Relaxed structures from a DFT study of SiF2 adsorbed on Mo(110) precovered with 10.7 O per nm²

They can include metastable forms and reference structures, such as a clean host or a free molecule. Learned potentials proposed many of the starting structures, and made any amorphous part.

A slab (F2Mo64O12Si), relaxed in rev-vdW-DF2 with the first 32 atoms held:
79
Lattice="10.9074 0 0 -3.6358 10.2836 0 0 0 22.5" pbc="T T F"
Mo 0 0 6
Mo 2.727 0 6
Mo 5.454 0 6
Mo 8.181 0 6
Mo -0.909 2.571 6
Mo 1.818 2.571 6
Mo 4.545 2.571 6
Mo 7.272 2.571 6
Mo -1.818 5.142 6
Mo 0.909 5.142 6
Mo 3.636 5.142 6
Mo 6.363 5.142 6
Mo -2.727 7.713 6
Mo 0 7.713 6
Mo 2.727 7.713 6
Mo 5.454 7.713 6
Mo 0.909 1.285 8.226
Mo 3.636 1.285 8.226
Mo 6.363 1.285 8.226
Mo 9.089 1.285 8.226
Mo 0 3.856 8.226
Mo 2.727 3.856 8.226
Mo 5.454 3.856 8.226
Mo 8.181 3.856 8.226
Mo -0.909 6.427 8.226
Mo 1.818 6.427 8.226
Mo 4.545 6.427 8.226
Mo 7.272 6.427 8.226
Mo -1.818 8.998 8.226
Mo 0.909 8.998 8.226
Mo 3.636 8.998 8.226
Mo 6.363 8.998 8.226
Mo 10.846 0 10.441
Mo -0.846 2.565 10.446
Mo 1.857 2.559 10.449
Mo -2.703 7.704 10.445
Mo 2.679 0.001 10.458
Mo 8.15 0.005 10.491
Mo 4.583 2.544 10.475
Mo 7.329 2.535 10.508
Mo -1.729 5.139 10.455
Mo 0.989 5.142 10.475
Mo 3.711 5.136 10.464
Mo 6.438 5.144 10.463
Mo 0.023 7.715 10.477
Mo 2.73 7.709 10.451
Mo 5.469 7.714 10.463
Mo 1.787 10.281 10.497
Mo -1.935 8.914 12.617
Mo 0.546 1.161 12.725
Mo 3.291 1.214 12.695
Mo 0.412 3.845 12.682
Mo 8.609 3.832 12.664
Mo 3.123 3.868 12.679
Mo 5.85 3.869 12.669
Mo 7.407 6.325 12.673
Mo -0.8 6.38 12.741
Mo 1.959 6.359 12.736
Mo 4.676 6.368 12.725
Mo 0.798 8.944 12.685
Mo 3.555 8.859 12.669
Mo 6.328 8.865 12.661
Mo 8.737 1.189 12.823
Mo 5.965 1.238 12.867
O 1.867 2.524 13.672
O 4.58 2.489 13.693
O 9.993 2.551 13.688
O 7.237 2.724 13.736
O 7.347 0.199 13.86
O 0.56 5.442 13.927
O 3.305 5.427 13.931
O 8.724 5.448 13.904
O 6.052 5.469 13.906
O 2.115 8.047 13.892
O 4.973 8.028 13.878
O -0.595 8.069 13.875
Si -2.973 9.951 14.803
F 6.692 9.617 15.762
F -1.77 10.152 15.846

A slab (F2Mo64O12Si), relaxed in rev-vdW-DF2 with the first 32 atoms held:
79
Lattice="10.9074 0 0 -3.6358 10.2836 0 0 0 22.5" pbc="T T F"
Mo 0 0 6
Mo 2.727 0 6
Mo 5.454 0 6
Mo 8.181 0 6
Mo -0.909 2.571 6
Mo 1.818 2.571 6
Mo 4.545 2.571 6
Mo 7.272 2.571 6
Mo -1.818 5.142 6
Mo 0.909 5.142 6
Mo 3.636 5.142 6
Mo 6.363 5.142 6
Mo -2.727 7.713 6
Mo 0 7.713 6
Mo 2.727 7.713 6
Mo 5.454 7.713 6
Mo 0.909 1.285 8.226
Mo 3.636 1.285 8.226
Mo 6.363 1.285 8.226
Mo 9.089 1.285 8.226
Mo 0 3.856 8.226
Mo 2.727 3.856 8.226
Mo 5.454 3.856 8.226
Mo 8.181 3.856 8.226
Mo -0.909 6.427 8.226
Mo 1.818 6.427 8.226
Mo 4.545 6.427 8.226
Mo 7.272 6.427 8.226
Mo -1.818 8.998 8.226
Mo 0.909 8.998 8.226
Mo 3.636 8.998 8.226
Mo 6.363 8.998 8.226
Mo 2.714 0.002 10.437
Mo -0.876 2.52 10.449
Mo 1.823 10.271 10.436
Mo 4.535 10.265 10.443
Mo 7.273 10.275 10.43
Mo 1.838 2.547 10.49
Mo 7.301 2.532 10.487
Mo 4.535 2.575 10.466
Mo -1.77 5.109 10.491
Mo 0.952 5.129 10.472
Mo 3.659 5.145 10.473
Mo 6.412 5.117 10.495
Mo -2.702 7.705 10.492
Mo 0.016 7.71 10.474
Mo 2.733 7.711 10.461
Mo 5.467 7.704 10.472
Mo 5.596 3.865 12.642
Mo 6.339 8.908 12.638
Mo 9.111 1.06 12.696
Mo 0.874 1.241 12.678
Mo 3.706 1.235 12.685
Mo 6.361 1.302 12.666
Mo 8.46 3.787 12.737
Mo 0.239 3.924 12.684
Mo 7.371 6.32 12.742
Mo -0.811 6.35 12.733
Mo 1.936 6.41 12.714
Mo 4.651 6.425 12.726
Mo -1.889 8.965 12.668
Mo 0.829 8.955 12.674
Mo 3.574 8.961 12.72
Mo 2.994 3.9 12.834
O -0.721 2.448 13.719
O 2.22 2.313 13.779
O 6.93 2.924 13.808
O 7.674 0.342 13.874
O 0.543 5.443 13.928
O 5.938 5.435 13.904
O 8.702 5.407 13.934
O 3.262 5.479 13.95
O -0.58 8.028 13.87
O 7.652 8.03 13.86
O 2.15 8.084 13.921
O 4.961 8.076 13.888
Si 4.259 0.41 14.932
F 5.551 0.28 15.852
F 3.053 0.182 15.953

A slab (F2Mo64O12Si), relaxed in rev-vdW-DF2 with the first 32 atoms held:
79
Lattice="10.9074 0 0 -3.6358 10.2836 0 0 0 22.5" pbc="T T F"
Mo 0 0 6
Mo 2.727 0 6
Mo 5.454 0 6
Mo 8.181 0 6
Mo -0.909 2.571 6
Mo 1.818 2.571 6
Mo 4.545 2.571 6
Mo 7.272 2.571 6
Mo -1.818 5.142 6
Mo 0.909 5.142 6
Mo 3.636 5.142 6
Mo 6.363 5.142 6
Mo -2.727 7.713 6
Mo 0 7.713 6
Mo 2.727 7.713 6
Mo 5.454 7.713 6
Mo 0.909 1.285 8.226
Mo 3.636 1.285 8.226
Mo 6.363 1.285 8.226
Mo 9.089 1.285 8.226
Mo 0 3.856 8.226
Mo 2.727 3.856 8.226
Mo 5.454 3.856 8.226
Mo 8.181 3.856 8.226
Mo -0.909 6.427 8.226
Mo 1.818 6.427 8.226
Mo 4.545 6.427 8.226
Mo 7.272 6.427 8.226
Mo -1.818 8.998 8.226
Mo 0.909 8.998 8.226
Mo 3.636 8.998 8.226
Mo 6.363 8.998 8.226
Mo 4.559 2.554 10.444
Mo 6.387 5.15 10.445
Mo -0.891 10.28 10.445
Mo 1.848 10.263 10.426
Mo -0.858 2.542 10.485
Mo 1.852 2.55 10.468
Mo 7.308 2.551 10.454
Mo -1.788 5.127 10.487
Mo 0.957 5.111 10.502
Mo 3.666 5.116 10.492
Mo -2.704 7.716 10.48
Mo 0.023 7.704 10.478
Mo 2.753 7.703 10.479
Mo 5.458 7.708 10.479
Mo -3.634 10.277 10.468
Mo 4.566 10.273 10.466
Mo 3.728 1.159 12.578
Mo 6.396 1.295 12.617
Mo 8.345 3.851 12.644
Mo -1.815 8.893 12.646
Mo 1.003 1.17 12.719
Mo 9.106 1.26 12.749
Mo 0.175 3.78 12.733
Mo 5.587 3.816 12.694
Mo -0.818 6.333 12.736
Mo 1.913 6.341 12.723
Mo 4.645 6.396 12.731
Mo 7.327 6.359 12.721
Mo 0.878 8.92 12.669
Mo 6.39 8.945 12.72
Mo 3.605 8.986 12.745
Mo 2.94 3.795 12.787
O 10.5 0.309 13.881
O 7.641 0.391 13.887
O 1.561 2.768 13.869
O 9.593 2.897 13.867
O 0.5 5.404 13.913
O 3.234 5.439 13.921
O 5.959 5.432 13.921
O 8.658 5.418 13.892
O -0.496 8.025 13.87
O 2.185 8.043 13.883
O 7.735 8.016 13.88
O 4.957 8.052 13.904
Si 5.015 2.4 14.642
F 3.759 1.35 14.987
F 5.516 2.726 16.119

A slab (F2Mo64O12Si), relaxed in rev-vdW-DF2 with the first 32 atoms held:
79
Lattice="10.9074 0 0 -3.6358 10.2836 0 0 0 22.5" pbc="T T F"
Mo 0 0 6
Mo 2.727 0 6
Mo 5.454 0 6
Mo 8.181 0 6
Mo -0.909 2.571 6
Mo 1.818 2.571 6
Mo 4.545 2.571 6
Mo 7.272 2.571 6
Mo -1.818 5.142 6
Mo 0.909 5.142 6
Mo 3.636 5.142 6
Mo 6.363 5.142 6
Mo -2.727 7.713 6
Mo 0 7.713 6
Mo 2.727 7.713 6
Mo 5.454 7.713 6
Mo 0.909 1.285 8.226
Mo 3.636 1.285 8.226
Mo 6.363 1.285 8.226
Mo 9.089 1.285 8.226
Mo 0 3.856 8.226
Mo 2.727 3.856 8.226
Mo 5.454 3.856 8.226
Mo 8.181 3.856 8.226
Mo -0.909 6.427 8.226
Mo 1.818 6.427 8.226
Mo 4.545 6.427 8.226
Mo 7.272 6.427 8.226
Mo -1.818 8.998 8.226
Mo 0.909 8.998 8.226
Mo 3.636 8.998 8.226
Mo 6.363 8.998 8.226
Mo 0.006 7.699 10.443
Mo 7.225 10.282 10.432
Mo 2.689 0.011 10.517
Mo 5.412 0.001 10.481
Mo 4.592 2.538 10.498
Mo -0.861 2.554 10.457
Mo 1.866 2.565 10.461
Mo 7.329 2.553 10.457
Mo -1.738 5.128 10.466
Mo 0.986 5.141 10.472
Mo 6.443 5.148 10.458
Mo 3.719 5.15 10.459
Mo -2.704 7.709 10.453
Mo 2.739 7.713 10.486
Mo 5.471 7.728 10.47
Mo 4.5 10.28 10.455
Mo -1.957 8.904 12.626
Mo 0.573 1.172 12.709
Mo 8.731 1.177 12.696
Mo 0.403 3.843 12.679
Mo 5.88 3.843 12.676
Mo 8.611 3.827 12.683
Mo 3.131 3.893 12.653
Mo 7.411 6.322 12.674
Mo -0.798 6.386 12.739
Mo 1.946 6.361 12.745
Mo 4.687 6.353 12.719
Mo 0.814 8.872 12.67
Mo 3.567 8.917 12.673
Mo 6.281 8.895 12.671
Mo 6.013 1.175 12.815
Mo 3.234 1.274 12.87
O 1.849 2.545 13.703
O 7.308 2.464 13.678
O 9.997 2.531 13.673
O 4.527 2.74 13.729
O 4.605 0.215 13.858
O 0.56 5.44 13.925
O 3.307 5.448 13.934
O 8.72 5.434 13.909
O 6.051 5.451 13.899
O 4.934 8.017 13.875
O -0.637 8.06 13.892
O 2.206 8.052 13.883
Si -3.056 9.925 14.789
F 6.517 9.804 15.681
F -1.909 10.024 15.901

A slab (Mo64O12), relaxed in rev-vdW-DF2 with the first 32 atoms held:
76
Lattice="10.9074 0 0 -3.6358 10.2836 0 0 0 22.5" pbc="T T F"
Mo 0 0 6
Mo 2.727 0 6
Mo 5.454 0 6
Mo 8.181 0 6
Mo -0.909 2.571 6
Mo 1.818 2.571 6
Mo 4.545 2.571 6
Mo 7.272 2.571 6
Mo -1.818 5.142 6
Mo 0.909 5.142 6
Mo 3.636 5.142 6
Mo 6.363 5.142 6
Mo -2.727 7.713 6
Mo 0 7.713 6
Mo 2.727 7.713 6
Mo 5.454 7.713 6
Mo 0.909 1.285 8.226
Mo 3.636 1.285 8.226
Mo 6.363 1.285 8.226
Mo 9.089 1.285 8.226
Mo 0 3.856 8.226
Mo 2.727 3.856 8.226
Mo 5.454 3.856 8.226
Mo 8.181 3.856 8.226
Mo -0.909 6.427 8.226
Mo 1.818 6.427 8.226
Mo 4.545 6.427 8.226
Mo 7.272 6.427 8.226
Mo -1.818 8.998 8.226
Mo 0.909 8.998 8.226
Mo 3.636 8.998 8.226
Mo 6.363 8.998 8.226
Mo 2.733 0.002 10.448
Mo 7.289 2.548 10.449
Mo 4.537 2.567 10.446
Mo 1.859 10.268 10.428
Mo 10.903 0 10.47
Mo -0.87 2.534 10.473
Mo 1.838 2.549 10.47
Mo -1.788 5.118 10.495
Mo 0.957 5.119 10.488
Mo 3.648 5.127 10.484
Mo 6.374 5.126 10.464
Mo -2.718 7.7 10.481
Mo 0.023 7.708 10.481
Mo 2.749 7.707 10.479
Mo 5.454 7.711 10.477
Mo 4.567 10.264 10.458
Mo 3.73 1.216 12.555
Mo 6.359 1.303 12.573
Mo 8.312 3.849 12.649
Mo 5.622 3.858 12.628
Mo -1.829 8.913 12.641
Mo 9.098 1.272 12.724
Mo 0.175 3.8 12.705
Mo -0.805 6.325 12.734
Mo 1.918 6.362 12.719
Mo 4.653 6.418 12.72
Mo 7.35 6.394 12.741
Mo 0.861 8.945 12.67
Mo 6.36 8.927 12.72
Mo 3.588 8.992 12.75
Mo 0.969 1.107 12.792
Mo 2.896 3.817 12.802
O 2.383 2.144 13.818
O 9.633 2.916 13.843
O 10.452 0.315 13.903
O 7.593 0.43 13.853
O 0.525 5.393 13.91
O 3.262 5.402 13.908
O 5.956 5.394 13.889
O 8.664 5.42 13.896
O -0.524 8.02 13.859
O 7.721 8.039 13.897
O 2.169 8.053 13.886
O 4.93 8.053 13.922
